Relaxed structures from a DFT study of the reaction S-H* + MoO2Cl2 → S-MoO2Cl* + HCl (first ligand exchange) on Ge(100)-(2×1), with one SH and one H on each dimer, and every SH on the same side of the row

They can include metastable forms and reference structures, such as a clean host or a free molecule. Learned potentials proposed many of the starting structures, and made any amorphous part.

A slab (Cl2Ge56H24MoO2S4), relaxed in r2SCAN+rVV10 with the first 32 atoms held:
89
Lattice="11.3135 0 0 0 11.3135 0 0 0 27.5" pbc="T T F"
H 3.677 0.849 6.008
H 9.332 0.846 6.002
H 4.809 1.98 6.006
H 10.468 1.982 6.001
H 0.847 3.673 6.001
H 6.505 3.678 6.008
H 1.982 4.81 6.002
H 7.637 4.81 6.006
H 3.674 6.501 6
H 9.333 6.506 6.008
H 4.812 7.637 6.001
H 10.465 7.64 6.005
H 0.85 9.334 6.009
H 6.503 9.33 6.001
H 1.98 10.467 6.006
H 7.641 10.466 6
Ge 2.828 0 6.938
Ge 8.485 0 6.938
Ge 0 2.828 6.938
Ge 5.657 2.828 6.938
Ge 2.828 5.657 6.938
Ge 8.485 5.657 6.938
Ge 0 8.485 6.938
Ge 5.657 8.485 6.938
Ge 1.414 1.414 8.353
Ge 7.071 1.414 8.353
Ge 4.243 4.243 8.353
Ge 9.899 4.243 8.353
Ge 1.414 7.071 8.353
Ge 7.071 7.071 8.353
Ge 4.243 9.899 8.353
Ge 9.899 9.899 8.353
Ge 11.293 0.021 9.763
Ge 8.512 2.804 9.756
Ge 2.805 2.85 9.761
Ge 0.02 5.636 9.757
Ge 5.634 5.68 9.76
Ge 2.847 8.469 9.759
Ge 8.463 8.508 9.761
Ge 5.677 11.289 9.756
Ge 4.238 1.405 11.083
Ge 7.078 4.242 11.077
Ge 9.903 7.074 11.088
Ge 1.415 9.902 11.098
Ge 4.239 7.077 11.25
Ge 9.901 1.415 11.257
Ge 1.408 4.243 11.253
Ge 7.067 9.9 11.254
Ge 5.674 2.809 12.429
Ge 8.493 5.652 12.446
Ge 2.833 0 12.469
Ge 0.007 8.478 12.462
Ge 8.479 0.003 12.711
Ge 11.309 2.834 12.72
Ge 2.814 5.671 12.703
Ge 5.645 8.493 12.714
Ge 4.309 4.148 13.942
Ge 1.489 1.343 14.018
Ge 6.995 1.496 14.015
Ge 9.814 4.326 14.017
Ge 7.154 7.001 13.985
Ge 1.336 7.153 14.034
Ge 9.974 9.825 13.997
Ge 4.158 9.976 14.033
Ge 6.18 5.104 15.189
Ge 5.151 0.515 15.286
Ge 3.388 2.292 15.257
Ge 7.978 3.335 15.293
Ge 10.791 6.171 15.292
Ge 9.025 7.95 15.262
Ge 2.296 9.016 15.301
Ge 0.515 10.795 15.282
H 5.503 0.176 16.741
H 8.386 2.936 16.708
H 11.141 5.814 16.743
H 2.663 8.648 16.745
H 4.285 5.031 17.227
S 5.332 5.898 17.181
S 11.234 0.199 17.312
S 2.819 2.92 17.348
S 8.466 8.648 17.32
H 10.46 10.435 17.567
H 8.461 7.405 17.845
H 4.018 2.59 17.869
O 8.069 5.265 18.136
O 6.228 3.182 18.198
Mo 6.811 4.543 19.021
Cl 5.363 5.75 20.349
Cl 7.901 3.649 20.799

A slab (Cl2Ge56H24MoO2S4), relaxed in r2SCAN+rVV10 with the first 32 atoms held:
89
Lattice="11.3135 0 0 0 11.3135 0 0 0 27.5" pbc="T T F"
H 3.677 0.849 6.008
H 9.332 0.846 6.002
H 4.809 1.98 6.006
H 10.468 1.982 6.001
H 0.847 3.673 6.001
H 6.505 3.678 6.008
H 1.982 4.81 6.002
H 7.637 4.81 6.006
H 3.674 6.501 6
H 9.333 6.506 6.008
H 4.812 7.637 6.001
H 10.465 7.64 6.005
H 0.85 9.334 6.009
H 6.503 9.33 6.001
H 1.98 10.467 6.006
H 7.641 10.466 6
Ge 2.828 0 6.938
Ge 8.485 0 6.938
Ge 0 2.828 6.938
Ge 5.657 2.828 6.938
Ge 2.828 5.657 6.938
Ge 8.485 5.657 6.938
Ge 0 8.485 6.938
Ge 5.657 8.485 6.938
Ge 1.414 1.414 8.353
Ge 7.071 1.414 8.353
Ge 4.243 4.243 8.353
Ge 9.899 4.243 8.353
Ge 1.414 7.071 8.353
Ge 7.071 7.071 8.353
Ge 4.243 9.899 8.353
Ge 9.899 9.899 8.353
Ge 11.292 0.022 9.763
Ge 8.509 2.807 9.755
Ge 2.806 2.851 9.76
Ge 0.02 5.636 9.758
Ge 5.634 5.68 9.762
Ge 2.849 8.466 9.756
Ge 8.464 8.506 9.761
Ge 5.678 11.289 9.756
Ge 4.24 1.407 11.082
Ge 7.077 4.242 11.082
Ge 9.901 7.072 11.089
Ge 1.418 9.9 11.09
Ge 9.897 1.419 11.256
Ge 1.411 4.245 11.253
Ge 4.238 7.076 11.253
Ge 7.067 9.897 11.253
Ge 5.671 2.81 12.435
Ge 8.492 5.651 12.453
Ge 0.012 8.477 12.454
Ge 2.835 11.309 12.459
Ge 8.477 0.004 12.707
Ge 11.308 2.838 12.717
Ge 2.817 5.669 12.71
Ge 5.645 8.492 12.717
Ge 1.491 1.343 13.998
Ge 6.989 1.489 14.016
Ge 4.315 4.15 13.957
Ge 9.818 4.328 14.025
Ge 7.147 6.994 13.993
Ge 1.335 7.154 14.033
Ge 9.983 9.831 13.98
Ge 4.159 9.979 14.03
Ge 6.186 5.1 15.221
Ge 9.015 7.972 15.246
Ge 5.142 0.516 15.296
Ge 3.373 2.292 15.253
Ge 7.978 3.326 15.286
Ge 10.785 6.185 15.299
Ge 2.297 9.018 15.293
Ge 0.523 10.798 15.269
H 5.493 0.168 16.748
H 8.384 2.918 16.701
H 11.145 5.827 16.748
H 2.659 8.656 16.74
H 4.261 5.056 17.187
S 5.377 5.824 17.238
S 8.416 8.821 17.237
S 11.261 0.185 17.31
S 2.705 2.926 17.31
H 10.513 10.402 17.561
H 8.157 7.635 17.821
H 3.839 2.514 17.909
O 6.102 2.839 18.202
Cl 8.364 5.219 18.602
Mo 6.496 4.069 19.287
Cl 4.616 4.908 20.255
O 7.162 3.29 20.615

A slab (Cl2Ge56H24MoO2S4), relaxed in r2SCAN+rVV10 with the first 32 atoms held:
89
Lattice="11.3135 0 0 0 11.3135 0 0 0 27.5" pbc="T T F"
H 3.677 0.849 6.008
H 9.332 0.846 6.002
H 4.809 1.98 6.006
H 10.468 1.982 6.001
H 0.847 3.673 6.001
H 6.505 3.678 6.008
H 1.982 4.81 6.002
H 7.637 4.81 6.006
H 3.674 6.501 6
H 9.333 6.506 6.008
H 4.812 7.637 6.001
H 10.465 7.64 6.005
H 0.85 9.334 6.009
H 6.503 9.33 6.001
H 1.98 10.467 6.006
H 7.641 10.466 6
Ge 2.828 0 6.938
Ge 8.485 0 6.938
Ge 0 2.828 6.938
Ge 5.657 2.828 6.938
Ge 2.828 5.657 6.938
Ge 8.485 5.657 6.938
Ge 0 8.485 6.938
Ge 5.657 8.485 6.938
Ge 1.414 1.414 8.353
Ge 7.071 1.414 8.353
Ge 4.243 4.243 8.353
Ge 9.899 4.243 8.353
Ge 1.414 7.071 8.353
Ge 7.071 7.071 8.353
Ge 4.243 9.899 8.353
Ge 9.899 9.899 8.353
Ge 11.292 0.022 9.763
Ge 8.509 2.806 9.755
Ge 2.806 2.85 9.76
Ge 0.021 5.636 9.758
Ge 5.634 5.68 9.762
Ge 2.849 8.466 9.757
Ge 8.463 8.507 9.761
Ge 5.678 11.29 9.756
Ge 4.241 1.408 11.081
Ge 7.076 4.241 11.081
Ge 9.902 7.074 11.087
Ge 1.417 9.899 11.09
Ge 9.897 1.417 11.256
Ge 1.413 4.245 11.252
Ge 4.239 7.078 11.254
Ge 7.066 9.898 11.254
Ge 5.67 2.811 12.436
Ge 8.492 5.654 12.447
Ge 0.011 8.478 12.456
Ge 2.839 11.305 12.457
Ge 8.474 0.006 12.709
Ge 11.31 2.837 12.714
Ge 2.82 5.668 12.71
Ge 5.645 8.494 12.719
Ge 1.49 1.334 13.992
Ge 6.985 1.49 14.018
Ge 4.316 4.15 13.961
Ge 9.817 4.326 14.015
Ge 7.145 6.991 13.99
Ge 1.339 7.156 14.032
Ge 9.976 9.829 13.984
Ge 4.162 9.984 14.036
Ge 6.181 5.108 15.228
Ge 9.014 7.963 15.246
Ge 5.14 0.524 15.306
Ge 3.365 2.292 15.252
Ge 7.978 3.331 15.279
Ge 10.787 6.183 15.287
Ge 2.298 9.019 15.297
Ge 0.518 10.795 15.268
H 5.496 0.157 16.749
H 8.413 2.913 16.683
H 11.144 5.822 16.739
H 2.66 8.652 16.743
H 1.556 3.269 17.012
H 4.26 5.087 17.181
S 5.376 5.854 17.233
S 11.256 0.227 17.296
S 8.432 8.774 17.258
S 2.802 2.891 17.353
H 10.447 10.493 17.561
H 8.231 7.575 17.837
O 6.001 2.832 17.972
Cl 8.333 5.102 18.662
Mo 6.445 3.904 19.195
Cl 4.641 4.767 20.264
O 7.088 2.937 20.404

A slab (Cl2Ge56H24MoO2S4), relaxed in r2SCAN+rVV10 with the first 32 atoms held:
89
Lattice="11.3135 0 0 0 11.3135 0 0 0 27.5" pbc="T T F"
H 3.677 0.849 6.008
H 9.332 0.846 6.002
H 4.809 1.98 6.006
H 10.468 1.982 6.001
H 0.847 3.673 6.001
H 6.505 3.678 6.008
H 1.982 4.81 6.002
H 7.637 4.81 6.006
H 3.674 6.502 6
H 9.333 6.506 6.008
H 4.812 7.638 6.001
H 10.465 7.64 6.005
H 0.85 9.334 6.009
H 6.503 9.33 6.001
H 1.98 10.467 6.006
H 7.641 10.466 6
Ge 2.828 0 6.938
Ge 8.485 0 6.938
Ge 0 2.828 6.938
Ge 5.657 2.828 6.938
Ge 2.828 5.657 6.938
Ge 8.485 5.657 6.938
Ge 0 8.485 6.938
Ge 5.657 8.485 6.938
Ge 1.414 1.414 8.353
Ge 7.071 1.414 8.353
Ge 4.243 4.243 8.353
Ge 9.899 4.243 8.353
Ge 1.414 7.071 8.353
Ge 7.071 7.071 8.353
Ge 4.243 9.899 8.353
Ge 9.899 9.899 8.353
Ge 11.294 0.022 9.757
Ge 2.809 2.849 9.762
Ge 8.507 2.809 9.757
Ge 0.025 5.633 9.761
Ge 5.629 5.679 9.756
Ge 2.846 8.466 9.758
Ge 8.466 8.504 9.759
Ge 5.676 11.294 9.76
Ge 4.243 1.417 11.097
Ge 7.064 4.242 11.079
Ge 9.907 7.073 11.087
Ge 1.414 9.903 11.089
Ge 9.912 1.425 11.246
Ge 4.222 7.057 11.248
Ge 7.068 9.896 11.245
Ge 1.424 4.244 11.26
Ge 8.486 5.649 12.435
Ge 5.657 2.835 12.462
Ge 0.02 8.475 12.456
Ge 2.831 11.312 12.465
Ge 8.494 0.008 12.68
Ge 0.009 2.84 12.721
Ge 2.814 5.66 12.743
Ge 5.635 8.474 12.683
Ge 1.48 1.326 14.031
Ge 7.019 1.487 13.983
Ge 4.324 4.18 14.04
Ge 9.827 4.334 14.001
Ge 7.128 6.994 13.963
Ge 9.981 9.84 13.965
Ge 4.153 9.943 14.001
Ge 1.323 7.145 14.053
Ge 5.197 0.456 15.229
Ge 3.435 2.226 15.22
Ge 8.97 8 15.201
Ge 8.002 3.322 15.257
Ge 6.249 5.097 15.253
Ge 10.719 6.226 15.255
Ge 2.305 8.998 15.305
Ge 0.521 10.769 15.282
O 2.578 5.32 16.518
H 5.536 0.132 16.691
H 8.348 2.974 16.711
H 10.94 5.916 16.729
H 2.691 8.65 16.749
S 8.401 8.756 17.231
S 11.278 0.229 17.303
H 4.939 6.324 17.32
S 3.2 2.505 17.503
S 5.97 5.47 17.456
H 4.438 3.03 17.635
H 7.813 7.603 17.613
O 0.575 3.867 17.769
H 10.821 10.357 17.752
Mo 1.963 4.792 18.018
Cl 1.194 6.764 18.904
Cl 3.271 4.452 19.91

A slab (ClGe56H23MoO2S4), relaxed in r2SCAN+rVV10 with the first 32 atoms held:
87
Lattice="11.3135 0 0 0 11.3135 0 0 0 27.5" pbc="T T F"
H 3.677 0.849 6.008
H 9.332 0.846 6.002
H 4.809 1.98 6.006
H 10.468 1.982 6.001
H 0.847 3.673 6.001
H 6.505 3.678 6.008
H 1.982 4.81 6.002
H 7.637 4.81 6.006
H 3.674 6.501 6
H 9.333 6.506 6.008
H 4.812 7.637 6.001
H 10.465 7.64 6.005
H 0.85 9.334 6.009
H 6.503 9.33 6.001
H 1.98 10.467 6.006
H 7.641 10.466 6
Ge 2.828 0 6.938
Ge 8.485 0 6.938
Ge 0 2.828 6.938
Ge 5.657 2.828 6.938
Ge 2.828 5.657 6.938
Ge 8.485 5.657 6.938
Ge 0 8.485 6.938
Ge 5.657 8.485 6.938
Ge 1.414 1.414 8.353
Ge 7.071 1.414 8.353
Ge 4.243 4.243 8.353
Ge 9.899 4.243 8.353
Ge 1.414 7.071 8.353
Ge 7.071 7.071 8.353
Ge 4.243 9.899 8.353
Ge 9.899 9.899 8.353
Ge 11.292 0.021 9.762
Ge 8.507 2.805 9.757
Ge 2.807 2.85 9.761
Ge 0.024 5.634 9.755
Ge 5.634 5.679 9.761
Ge 2.849 8.464 9.756
Ge 8.462 8.509 9.76
Ge 5.676 11.294 9.757
Ge 4.24 1.41 11.09
Ge 7.069 4.237 11.085
Ge 9.908 7.075 11.079
Ge 1.417 9.898 11.088
Ge 9.896 1.416 11.254
Ge 1.415 4.245 11.254
Ge 4.239 7.073 11.252
Ge 7.067 9.905 11.252
Ge 8.502 5.647 12.433
Ge 5.66 2.819 12.455
Ge 0.01 8.478 12.454
Ge 2.835 11.302 12.458
Ge 8.475 0.008 12.715
Ge 0.001 2.829 12.709
Ge 2.821 5.667 12.715
Ge 5.642 8.5 12.708
Ge 1.492 1.333 13.993
Ge 6.98 1.491 14.029
Ge 4.296 4.146 13.996
Ge 9.829 4.329 14.006
Ge 7.167 7.012 13.958
Ge 1.342 7.159 14.028
Ge 9.981 9.829 13.987
Ge 4.161 9.981 14.034
Ge 6.206 5.121 15.185
Ge 9.032 7.952 15.247
Ge 5.135 0.519 15.31
Ge 3.348 2.277 15.284
Ge 7.997 3.332 15.28
Ge 10.801 6.175 15.285
Ge 2.297 9.021 15.297
Ge 0.516 10.798 15.274
H 8.399 2.963 16.707
H 11.143 5.817 16.737
H 2.662 8.649 16.74
H 5.495 0.149 16.753
S 5.434 6.052 17.136
S 11.214 0.171 17.308
S 2.553 2.763 17.31
S 8.47 8.682 17.295
H 10.401 10.424 17.508
H 3.76 2.695 17.904
H 8.44 7.46 17.86
O 5.937 2.972 18.02
Mo 6.231 4.534 18.628
Cl 8.449 4.912 18.982
O 5.363 4.753 20.05

A slab (ClGe56H23MoO2S4), relaxed in r2SCAN+rVV10 with the first 32 atoms held:
87
Lattice="11.3135 0 0 0 11.3135 0 0 0 27.5" pbc="T T F"
H 3.677 0.849 6.008
H 9.332 0.846 6.002
H 4.809 1.98 6.006
H 10.468 1.982 6.001
H 0.847 3.673 6.001
H 6.505 3.678 6.008
H 1.982 4.81 6.002
H 7.637 4.81 6.006
H 3.674 6.501 6
H 9.333 6.506 6.008
H 4.812 7.637 6.001
H 10.465 7.64 6.005
H 0.85 9.334 6.009
H 6.503 9.33 6.001
H 1.98 10.467 6.006
H 7.641 10.466 6
Ge 2.828 0 6.938
Ge 8.485 0 6.938
Ge 0 2.828 6.938
Ge 5.657 2.828 6.938
Ge 2.828 5.657 6.938
Ge 8.485 5.657 6.938
Ge 0 8.485 6.938
Ge 5.657 8.485 6.938
Ge 1.414 1.414 8.353
Ge 7.071 1.414 8.353
Ge 4.243 4.243 8.353
Ge 9.899 4.243 8.353
Ge 1.414 7.071 8.353
Ge 7.071 7.071 8.353
Ge 4.243 9.899 8.353
Ge 9.899 9.899 8.353
Ge 11.294 0.024 9.757
Ge 2.807 2.85 9.763
Ge 8.505 2.808 9.759
Ge 0.024 5.634 9.759
Ge 5.632 5.677 9.759
Ge 2.848 8.464 9.757
Ge 8.465 8.505 9.759
Ge 5.677 11.295 9.759
Ge 4.243 1.415 11.096
Ge 7.065 4.24 11.089
Ge 9.905 7.072 11.084
Ge 1.414 9.902 11.084
Ge 9.908 1.424 11.249
Ge 4.227 7.059 11.25
Ge 7.069 9.898 11.247
Ge 1.418 4.244 11.259
Ge 8.496 5.646 12.44
Ge 0.016 8.477 12.449
Ge 5.653 2.829 12.471
Ge 2.836 11.304 12.459
Ge 8.492 0.009 12.689
Ge 0.003 2.84 12.724
Ge 2.81 5.663 12.735
Ge 5.641 8.476 12.689
Ge 1.492 1.33 14.015
Ge 7.017 1.489 13.999
Ge 4.323 4.192 14.041
Ge 9.829 4.337 14.021
Ge 7.144 6.996 13.962
Ge 1.321 7.152 14.04
Ge 9.984 9.836 13.967
Ge 4.158 9.946 14.007
Ge 5.192 0.459 15.245
Ge 3.437 2.235 15.226
Ge 8.99 7.987 15.212
Ge 7.991 3.332 15.274
Ge 6.244 5.116 15.256
Ge 10.756 6.215 15.286
Ge 2.299 9.005 15.294
Ge 0.521 10.784 15.274
O 2.468 5.45 16.565
H 5.518 0.133 16.708
H 8.334 2.983 16.728
H 11.04 5.879 16.748
H 2.678 8.649 16.74
H 5.048 6.599 17.206
S 8.362 8.764 17.221
S 11.236 0.209 17.297
S 5.887 5.571 17.43
S 3.065 2.382 17.478
H 7.824 7.594 17.627
H 10.525 10.417 17.603
Mo 2.288 4.475 17.944
O 0.633 4.336 18.238
Cl 3.209 5.379 19.803

A slab (ClGe56H23MoO2S4), relaxed in r2SCAN+rVV10 with the first 32 atoms held:
87
Lattice="11.3135 0 0 0 11.3135 0 0 0 27.5" pbc="T T F"
H 3.677 0.849 6.008
H 9.332 0.846 6.002
H 4.809 1.98 6.006
H 10.468 1.982 6.001
H 0.847 3.673 6.001
H 6.505 3.678 6.008
H 1.982 4.81 6.002
H 7.637 4.81 6.006
H 3.674 6.501 6
H 9.333 6.506 6.008
H 4.812 7.637 6.001
H 10.465 7.64 6.005
H 0.85 9.334 6.009
H 6.503 9.33 6.001
H 1.98 10.467 6.006
H 7.641 10.466 6
Ge 2.828 0 6.938
Ge 8.485 0 6.938
Ge 0 2.828 6.938
Ge 5.657 2.828 6.938
Ge 2.828 5.657 6.938
Ge 8.485 5.657 6.938
Ge 0 8.485 6.938
Ge 5.657 8.485 6.938
Ge 1.414 1.414 8.353
Ge 7.071 1.414 8.353
Ge 4.243 4.243 8.353
Ge 9.899 4.243 8.353
Ge 1.414 7.071 8.353
Ge 7.071 7.071 8.353
Ge 4.243 9.899 8.353
Ge 9.899 9.899 8.353
Ge 11.292 0.018 9.756
Ge 2.808 2.848 9.757
Ge 8.503 2.811 9.757
Ge 0.016 5.639 9.761
Ge 5.637 5.685 9.758
Ge 2.853 8.466 9.759
Ge 8.461 8.504 9.763
Ge 5.679 11.287 9.76
Ge 4.243 1.409 11.083
Ge 7.072 4.254 11.087
Ge 9.892 7.071 11.1
Ge 1.416 9.898 11.087
Ge 9.879 1.394 11.239
Ge 1.418 4.248 11.242
Ge 4.264 7.092 11.255
Ge 7.067 9.889 11.262
Ge 5.668 2.822 12.435
Ge 8.477 5.662 12.482
Ge 0.003 8.484 12.457
Ge 2.843 11.298 12.454
Ge 11.301 2.813 12.661
Ge 2.846 5.676 12.681
Ge 8.465 11.302 12.721
Ge 5.662 8.498 12.764
Ge 1.465 1.335 13.95
Ge 6.972 1.479 14.009
Ge 4.323 4.18 13.959
Ge 9.827 4.272 13.978
Ge 1.369 7.155 13.986
Ge 9.973 9.825 14.018
Ge 7.14 6.982 14.09
Ge 4.156 9.995 14.066
Ge 3.293 2.351 15.198
Ge 10.887 6.07 15.224
Ge 9.148 7.848 15.239
Ge 5.071 0.61 15.273
Ge 8 3.29 15.263
Ge 6.215 5.032 15.28
Ge 2.274 9.02 15.293
Ge 0.515 10.81 15.264
O 7.903 10.758 16.102
H 8.359 2.929 16.71
H 11.225 5.741 16.683
H 2.583 8.63 16.745
H 5.378 0.387 16.76
S 2.56 2.936 17.235
S 11.144 0.133 17.294
H 4.709 6.015 17.343
Cl 5.502 8.803 17.323
S 5.776 5.207 17.477
S 9.095 8.182 17.513
Mo 7.534 9.819 17.48
H 0.999 0.727 17.613
H 3.758 3.426 17.626
O 7.668 10.744 18.878

A slab (ClGe56H23MoO2S4), relaxed in r2SCAN+rVV10 with the first 32 atoms held:
87
Lattice="11.3135 0 0 0 11.3135 0 0 0 27.5" pbc="T T F"
H 3.677 0.849 6.008
H 9.332 0.846 6.002
H 4.809 1.98 6.006
H 10.468 1.982 6.001
H 0.847 3.673 6.001
H 6.505 3.678 6.008
H 1.982 4.81 6.002
H 7.637 4.81 6.006
H 3.674 6.502 6
H 9.333 6.506 6.008
H 4.812 7.638 6.001
H 10.465 7.64 6.005
H 0.85 9.334 6.009
H 6.503 9.33 6.001
H 1.98 10.467 6.006
H 7.641 10.466 6
Ge 2.828 0 6.938
Ge 8.485 0 6.938
Ge 0 2.828 6.938
Ge 5.657 2.828 6.938
Ge 2.828 5.657 6.938
Ge 8.485 5.657 6.938
Ge 0 8.485 6.938
Ge 5.657 8.485 6.938
Ge 1.414 1.414 8.353
Ge 7.071 1.414 8.353
Ge 4.243 4.243 8.353
Ge 9.899 4.243 8.353
Ge 1.414 7.071 8.353
Ge 7.071 7.071 8.353
Ge 4.243 9.899 8.353
Ge 9.899 9.899 8.353
Ge 11.291 0.018 9.756
Ge 2.808 2.848 9.756
Ge 8.503 2.81 9.757
Ge 0.016 5.639 9.761
Ge 5.637 5.686 9.758
Ge 2.854 8.466 9.758
Ge 8.461 8.505 9.763
Ge 5.68 11.286 9.76
Ge 4.243 1.409 11.082
Ge 7.072 4.254 11.086
Ge 9.891 7.07 11.1
Ge 1.416 9.898 11.086
Ge 9.879 1.394 11.239
Ge 1.418 4.247 11.241
Ge 4.265 7.093 11.254
Ge 7.066 9.89 11.262
Ge 5.668 2.821 12.433
Ge 8.476 5.661 12.481
Ge 0.001 8.484 12.454
Ge 2.843 11.297 12.452
Ge 11.301 2.814 12.661
Ge 2.846 5.678 12.678
Ge 8.465 11.302 12.721
Ge 5.662 8.499 12.764
Ge 1.465 1.333 13.947
Ge 6.971 1.479 14.009
Ge 4.322 4.18 13.955
Ge 9.826 4.272 13.977
Ge 1.369 7.156 13.982
Ge 9.973 9.825 14.017
Ge 7.14 6.981 14.089
Ge 4.156 9.995 14.066
Ge 3.292 2.351 15.193
Ge 10.888 6.069 15.219
Ge 9.149 7.847 15.235
Ge 5.07 0.611 15.273
Ge 7.997 3.292 15.264
Ge 6.211 5.033 15.277
Ge 2.274 9.018 15.29
Ge 0.515 10.809 15.263
O 7.902 10.757 16.103
H 8.352 2.939 16.713
H 11.224 5.742 16.68
H 2.582 8.627 16.742
H 5.382 0.388 16.759
S 2.54 2.942 17.222
S 11.146 0.126 17.295
H 4.688 6.007 17.331
Cl 5.504 8.799 17.322
S 5.76 5.208 17.472
S 9.099 8.179 17.509
Mo 7.536 9.815 17.48
H 0.992 0.744 17.603
H 3.735 3.427 17.627
O 7.673 10.736 18.88

A slab (ClGe56H23MoO2S4), relaxed in r2SCAN+rVV10 with the first 32 atoms held:
87
Lattice="11.3135 0 0 0 11.3135 0 0 0 27.5" pbc="T T F"
H 3.677 0.849 6.008
H 9.332 0.846 6.002
H 4.809 1.98 6.006
H 10.468 1.982 6.001
H 0.847 3.673 6.001
H 6.505 3.678 6.008
H 1.982 4.81 6.002
H 7.637 4.81 6.006
H 3.674 6.501 6
H 9.333 6.506 6.008
H 4.812 7.637 6.001
H 10.465 7.64 6.005
H 0.85 9.334 6.009
H 6.503 9.33 6.001
H 1.98 10.467 6.006
H 7.641 10.466 6
Ge 2.828 0 6.938
Ge 8.485 0 6.938
Ge 0 2.828 6.938
Ge 5.657 2.828 6.938
Ge 2.828 5.657 6.938
Ge 8.485 5.657 6.938
Ge 0 8.485 6.938
Ge 5.657 8.485 6.938
Ge 1.414 1.414 8.353
Ge 7.071 1.414 8.353
Ge 4.243 4.243 8.353
Ge 9.899 4.243 8.353
Ge 1.414 7.071 8.353
Ge 7.071 7.071 8.353
Ge 4.243 9.899 8.353
Ge 9.899 9.899 8.353
Ge 11.293 0.025 9.757
Ge 8.505 2.808 9.759
Ge 2.808 2.85 9.763
Ge 0.025 5.633 9.759
Ge 5.632 5.677 9.759
Ge 2.848 8.463 9.756
Ge 8.465 8.505 9.758
Ge 5.677 11.294 9.759
Ge 4.244 1.416 11.094
Ge 7.066 4.24 11.089
Ge 9.907 7.072 11.083
Ge 1.414 9.901 11.082
Ge 9.908 1.424 11.249
Ge 4.226 7.058 11.25
Ge 7.069 9.899 11.247
Ge 1.419 4.244 11.26
Ge 8.498 5.646 12.44
Ge 0.019 8.476 12.447
Ge 5.653 2.83 12.47
Ge 2.836 11.305 12.454
Ge 8.491 0.009 12.69
Ge 0.005 2.84 12.724
Ge 2.811 5.662 12.737
Ge 5.64 8.477 12.686
Ge 1.493 1.328 14.012
Ge 7.019 1.492 13.999
Ge 4.324 4.19 14.041
Ge 9.833 4.339 14.022
Ge 7.144 6.997 13.958
Ge 1.322 7.154 14.04
Ge 9.984 9.834 13.963
Ge 4.159 9.949 14.002
Ge 5.194 0.461 15.241
Ge 3.436 2.233 15.226
Ge 8.99 7.987 15.211
Ge 7.996 3.336 15.275
Ge 6.245 5.118 15.253
Ge 10.758 6.219 15.289
Ge 2.302 9.008 15.292
Ge 0.52 10.782 15.271
O 2.446 5.434 16.564
H 5.521 0.133 16.704
H 8.34 2.987 16.729
H 2.685 8.649 16.736
H 11.034 5.887 16.754
H 4.973 6.561 17.17
S 8.363 8.78 17.215
S 11.225 0.198 17.295
S 5.855 5.575 17.419
S 3.024 2.366 17.474
H 7.785 7.629 17.62
H 10.485 10.419 17.578
Mo 2.255 4.461 17.942
O 0.6 4.327 18.237
Cl 3.184 5.353 19.804
